Relaxed point defects in ScBS3 (R-3)

Each is one defect in a periodic cell, named by the atoms that it adds and removes. Nearby atoms may have rearranged, and its site needn't be the most stable one. Unless it was free, the lattice is the bulk crystal's, which may come from another functional.

Sn in place of one B atom (B11S36Sc12Sn, charge +1), loosely relaxed in r2SCAN+rVV10:
60
Lattice="-2.9893 -8.6293 6.2921 -8.9678 1.7259 6.2921 -8.9678 -1.7259 -6.2921" pbc="T T T"
Sn -8.955 -1.732 -3.688
S -10.839 -5.205 -1.588
S -8.108 -3.554 -1.624
S -10.972 -1.552 -1.628
S -5.025 -1.612 -1.571
B -9.027 -5.187 -1.52
Sc -11.968 -3.482 -0.087
Sc -5.948 -3.454 -0.055
Sc -11.984 -6.89 0.038
Sc -14.901 -1.748 0.013
Sc -2.991 -1.756 0.052
Sc -8.969 -1.725 0.149
B -8.977 -5.192 1.404
B -14.975 -5.138 1.426
B -11.888 0.032 1.399
B -5.979 -0.016 1.414
S -15.94 -6.691 1.522
S -7.155 -5.158 1.468
S -13.142 -5.089 1.508
S -3.971 -3.668 1.522
S -9.917 -3.624 1.517
S -12.735 -1.582 1.451
S -6.867 -1.615 1.538
S -9.88 -6.77 1.552
S -15.867 -3.55 1.568
S -10.063 0.046 1.566
S -4.161 -0.014 1.562
S -13.08 -8.42 1.711
S -1.127 -1.949 1.729
S -15.662 -0.009 1.694
S -10.806 -8.701 4.667
S -16.735 -8.618 4.728
S -8.068 -7.084 4.707
S -14.016 -7.003 4.691
S -17.041 -5.006 4.702
S -11.054 -5.034 4.683
S -13.783 -3.435 4.683
S -7.816 -3.435 4.715
S -5.076 -1.867 4.7
B -8.931 -8.678 4.782
B -14.923 -8.572 4.772
S -5.086 -5.046 4.759
B -5.988 -3.455 4.836
B -11.953 -3.438 4.813
S -11.034 -1.862 4.751
S -4.804 -8.623 4.897
S -20.007 -7.061 4.876
S -8.058 0.152 4.887
Sc -11.973 -6.867 6.246
Sc -8.983 -5.183 6.216
Sc -14.948 -5.144 6.231
Sc -17.89 -6.884 6.316
Sc -6.017 -6.88 6.336
Sc -8.978 -1.773 6.335
B -11.987 -3.507 7.7
S -9.893 -7.073 7.755
S -15.763 -7.003 7.8
S -12.91 -5.079 7.814
S -10.165 -3.562 7.812
B -11.954 -6.903 11.318

Sn in place of one B atom (B11S36Sc12Sn, charge -1), loosely relaxed in r2SCAN+rVV10:
60
Lattice="-2.9893 -8.6293 6.2921 -8.9678 1.7259 6.2921 -8.9678 -1.7259 -6.2921" pbc="T T T"
Sn -8.948 -1.729 -3.66
S -10.807 -5.173 -1.568
S -5.068 -1.612 -1.554
S -8.075 -3.605 -1.475
S -11.013 -1.548 -1.489
B -8.994 -5.201 -1.447
Sc -12.002 -6.885 0.004
Sc -11.976 -3.469 -0.041
Sc -5.957 -3.458 -0.001
Sc -2.985 -1.771 0.007
Sc -14.904 -1.71 -0.022
Sc -8.971 -1.74 0.168
B -8.974 -5.212 1.429
B -14.99 -5.118 1.413
B -11.886 0.022 1.428
B -5.964 -0.005 1.433
S -9.888 -6.781 1.536
S -15.959 -6.665 1.494
S -7.152 -5.195 1.52
S -13.162 -5.079 1.512
S -3.969 -3.674 1.527
S -15.877 -3.532 1.544
S -12.74 -1.584 1.481
S -4.147 -0.014 1.54
S -13.109 -8.384 1.563
S -9.913 -3.642 1.558
S -1.138 -1.989 1.567
S -6.863 -1.6 1.582
S -15.621 -0.001 1.556
S -10.06 0.033 1.617
S -16.738 -8.607 4.682
S -8.063 -7.068 4.694
S -13.995 -7.025 4.724
S -11.079 -5.058 4.697
S -17.025 -5.029 4.698
S -5.083 -5.023 4.709
S -13.801 -3.439 4.708
S -7.809 -3.436 4.682
S -11.052 -1.894 4.705
S -5.053 -1.866 4.693
B -14.933 -8.583 4.829
S -10.782 -8.649 4.825
S -4.811 -8.622 4.827
B -11.971 -3.457 4.804
B -5.981 -3.441 4.799
S -8.063 0.156 4.818
B -8.939 -8.652 4.851
Sc -14.956 -5.168 6.238
Sc -8.971 -5.174 6.191
Sc -17.898 -6.913 6.282
Sc -11.953 -6.88 6.315
Sc -6.002 -6.861 6.298
Sc -8.989 -1.759 6.293
B -11.987 -3.507 7.706
S -15.747 -7.007 7.798
S -9.85 -7.043 7.8
S -12.922 -5.069 7.836
S -10.171 -3.581 7.782
S -11.05 -5.326 11.107
B -11.96 -6.899 11.25

Sn in place of one B atom (B11S36Sc12Sn, atomic moments summing to 0.7 μB), loosely relaxed in r2SCAN+rVV10:
60
Lattice="-2.9893 -8.6293 6.2921 -8.9678 1.7259 6.2921 -8.9678 -1.7259 -6.2921" pbc="T T T"
Sn -8.949 -1.734 -3.707
S -10.819 -5.186 -1.57
S -10.996 -1.551 -1.554
S -5.048 -1.609 -1.554
B -9.006 -5.196 -1.474
S -8.086 -3.585 -1.543
Sc -11.968 -3.472 -0.059
Sc -11.989 -6.88 0.024
Sc -5.957 -3.457 -0.025
Sc -2.99 -1.765 0.033
Sc -14.904 -1.726 0.002
Sc -8.967 -1.732 0.147
B -8.974 -5.2 1.421
B -14.982 -5.126 1.427
B -11.886 0.028 1.418
B -5.972 -0.011 1.43
S -15.95 -6.676 1.518
S -7.152 -5.179 1.499
S -13.152 -5.082 1.517
S -3.971 -3.672 1.529
S -9.909 -3.629 1.539
S -12.738 -1.581 1.472
S -13.094 -8.394 1.639
S -9.884 -6.773 1.551
S -15.871 -3.539 1.564
S -6.867 -1.607 1.564
S -15.64 -0.002 1.634
S -10.06 0.037 1.592
S -4.155 -0.015 1.559
S -1.133 -1.973 1.653
S -16.742 -8.611 4.714
S -8.059 -7.07 4.707
S -14.007 -7.018 4.713
S -17.032 -5.023 4.705
S -11.066 -5.046 4.696
S -5.085 -5.034 4.745
S -13.79 -3.435 4.7
S -7.813 -3.436 4.708
S -11.04 -1.878 4.735
S -5.065 -1.866 4.705
S -10.789 -8.667 4.755
B -8.933 -8.658 4.828
B -14.932 -8.581 4.809
B -11.96 -3.447 4.814
B -5.986 -3.447 4.827
S -4.807 -8.62 4.869
S -8.063 0.152 4.861
Sc -14.95 -5.155 6.236
Sc -8.977 -5.181 6.21
Sc -17.894 -6.897 6.308
Sc -11.961 -6.878 6.281
Sc -6.014 -6.869 6.328
Sc -8.983 -1.77 6.322
B -11.987 -3.508 7.707
S -9.871 -7.058 7.786
S -15.754 -7.004 7.803
S -12.915 -5.075 7.826
S -10.168 -3.572 7.806
S -11.046 -5.331 11.143
B -11.957 -6.901 11.289

Sn in place of one B atom (B11S36Sc12Sn, charge +1), relaxed in HSE06:
60
Lattice="-2.9893 -8.6293 6.2921 -8.9678 1.7259 6.2921 -8.9678 -1.7259 -6.2921" pbc="T T T"
Sn -8.95 -1.731 -3.79
S -10.826 -5.204 -1.573
S -8.117 -3.547 -1.622
S -5.032 -1.604 -1.556
S -10.961 -1.548 -1.624
B -9.018 -5.176 -1.493
Sc -11.961 -3.475 -0.093
Sc -5.961 -3.452 -0.065
Sc -11.983 -6.888 0.044
Sc -14.897 -1.741 0.015
Sc -2.999 -1.761 0.057
Sc -8.97 -1.727 0.123
B -8.978 -5.189 1.375
B -14.971 -5.138 1.397
S -12.734 -1.576 1.434
B -11.887 0.032 1.368
B -5.981 -0.017 1.384
S -9.872 -6.765 1.531
S -15.931 -6.686 1.505
S -7.161 -5.153 1.451
S -13.146 -5.09 1.492
S -3.971 -3.675 1.503
S -9.916 -3.628 1.495
S -6.866 -1.609 1.514
S -10.069 0.045 1.539
S -4.169 -0.011 1.546
S -15.86 -3.556 1.551
S -13.089 -8.4 1.747
S -15.649 -0.009 1.728
S -1.137 -1.965 1.759
S -10.809 -8.712 4.669
S -16.724 -8.623 4.74
S -8.078 -7.091 4.726
S -14.02 -7.013 4.706
S -17.037 -4.995 4.723
S -11.059 -5.028 4.698
S -13.779 -3.438 4.701
S -7.808 -3.435 4.733
S -5.079 -1.872 4.716
B -8.946 -8.678 4.808
B -14.915 -8.583 4.797
S -5.085 -5.04 4.774
B -11.956 -3.439 4.841
S -11.039 -1.868 4.771
S -4.795 -8.624 4.93
S -20.013 -7.067 4.905
B -5.986 -3.455 4.862
S -8.064 0.157 4.918
Sc -11.97 -6.876 6.235
Sc -8.986 -5.181 6.216
Sc -14.94 -5.148 6.238
Sc -17.888 -6.892 6.313
Sc -6.018 -6.875 6.338
Sc -8.979 -1.774 6.339
S -9.891 -7.077 7.736
B -11.989 -3.507 7.673
S -15.767 -7.013 7.785
S -12.902 -5.078 7.796
S -10.173 -3.557 7.797
B -11.953 -6.904 11.346

Sn in place of one B atom (B11S36Sc12Sn, atomic moments summing to 0.7 μB), relaxed in HSE06:
60
Lattice="-2.9893 -8.6293 6.2921 -8.9678 1.7259 6.2921 -8.9678 -1.7259 -6.2921" pbc="T T T"
Sn -8.955 -1.73 -3.773
S -10.806 -5.181 -1.555
S -8.097 -3.575 -1.536
S -5.06 -1.603 -1.537
S -10.985 -1.548 -1.547
B -8.998 -5.185 -1.444
Sc -11.964 -3.475 -0.059
Sc -11.99 -6.881 0.028
Sc -5.963 -3.456 -0.024
Sc -2.991 -1.767 0.034
Sc -14.902 -1.721 0.005
Sc -8.969 -1.733 0.134
B -8.978 -5.199 1.394
B -14.978 -5.128 1.392
B -11.891 0.025 1.388
B -5.971 -0.011 1.402
S -9.881 -6.77 1.525
S -15.941 -6.673 1.493
S -7.161 -5.178 1.486
S -13.156 -5.09 1.498
S -3.964 -3.672 1.51
S -9.91 -3.634 1.527
S -15.865 -3.547 1.533
S -12.74 -1.579 1.453
S -6.865 -1.599 1.549
S -4.158 -0.016 1.533
S -15.626 -0.006 1.649
S -10.073 0.034 1.574
S -13.107 -8.373 1.661
S -1.145 -1.989 1.667
S -16.724 -8.614 4.73
S -8.07 -7.08 4.73
S -14.003 -7.028 4.73
S -17.033 -5.012 4.73
S -11.073 -5.043 4.714
S -13.787 -3.44 4.718
S -7.803 -3.431 4.721
S -11.048 -1.887 4.749
S -5.065 -1.869 4.723
S -10.793 -8.679 4.763
B -14.918 -8.59 4.837
S -5.084 -5.026 4.754
B -11.965 -3.451 4.843
B -5.982 -3.445 4.85
B -8.949 -8.66 4.858
S -4.801 -8.619 4.892
S -20.015 -7.062 4.878
S -8.067 0.159 4.882
Sc -14.948 -5.16 6.243
Sc -8.976 -5.175 6.209
Sc -17.893 -6.901 6.309
Sc -11.957 -6.881 6.285
Sc -6.01 -6.865 6.326
Sc -8.984 -1.763 6.323
B -11.988 -3.504 7.679
S -9.863 -7.06 7.769
S -15.759 -7.014 7.785
S -12.912 -5.066 7.813
S -10.174 -3.569 7.783
B -11.957 -6.901 11.309

Sn in place of one B atom (B11S36Sc12Sn, charge -1), loosely relaxed in HSE06:
60
Lattice="-2.9893 -8.6293 6.2921 -8.9678 1.7259 6.2921 -8.9678 -1.7259 -6.2921" pbc="T T T"
Sn -8.954 -1.727 -3.663
S -10.794 -5.162 -1.555
S -8.077 -3.604 -1.454
S -5.088 -1.613 -1.539
S -11.008 -1.542 -1.47
B -8.988 -5.194 -1.416
Sc -12.006 -6.887 0
Sc -11.976 -3.479 -0.035
Sc -5.954 -3.458 0.012
Sc -2.98 -1.773 -0.002
Sc -14.905 -1.701 -0.021
Sc -8.969 -1.737 0.168
B -8.974 -5.21 1.401
B -14.989 -5.118 1.378
B -11.89 0.016 1.398
B -5.964 -0.005 1.406
S -9.884 -6.775 1.507
S -7.156 -5.196 1.51
S -13.169 -5.083 1.497
S -3.961 -3.675 1.512
S -9.908 -3.646 1.548
S -15.872 -3.537 1.511
S -12.739 -1.586 1.463
S -15.606 -0.001 1.549
S -4.153 -0.017 1.507
S -13.12 -8.363 1.554
S -1.148 -2.003 1.552
S -6.862 -1.591 1.575
S -10.072 0.03 1.604
S -16.719 -8.606 4.694
S -8.075 -7.076 4.712
S -13.984 -7.032 4.741
S -11.089 -5.059 4.719
S -17.023 -5.019 4.716
S -5.086 -5.015 4.715
S -13.798 -3.444 4.728
S -7.801 -3.436 4.692
S -11.06 -1.907 4.714
S -5.052 -1.871 4.709
S -10.782 -8.653 4.846
S -4.805 -8.619 4.838
B -11.975 -3.464 4.832
B -5.98 -3.439 4.82
S -8.068 0.161 4.83
B -8.95 -8.655 4.884
B -14.921 -8.585 4.858
Sc -14.957 -5.17 6.243
Sc -8.968 -5.171 6.19
Sc -17.899 -6.918 6.283
Sc -11.954 -6.878 6.33
Sc -5.999 -6.857 6.296
Sc -8.99 -1.756 6.289
B -11.987 -3.504 7.679
S -15.747 -7.017 7.774
S -9.842 -7.044 7.787
S -12.924 -5.057 7.827
S -6.989 -4.933 7.763
S -10.176 -3.585 7.761
S -11.051 -5.333 11.121
B -11.96 -6.899 11.264
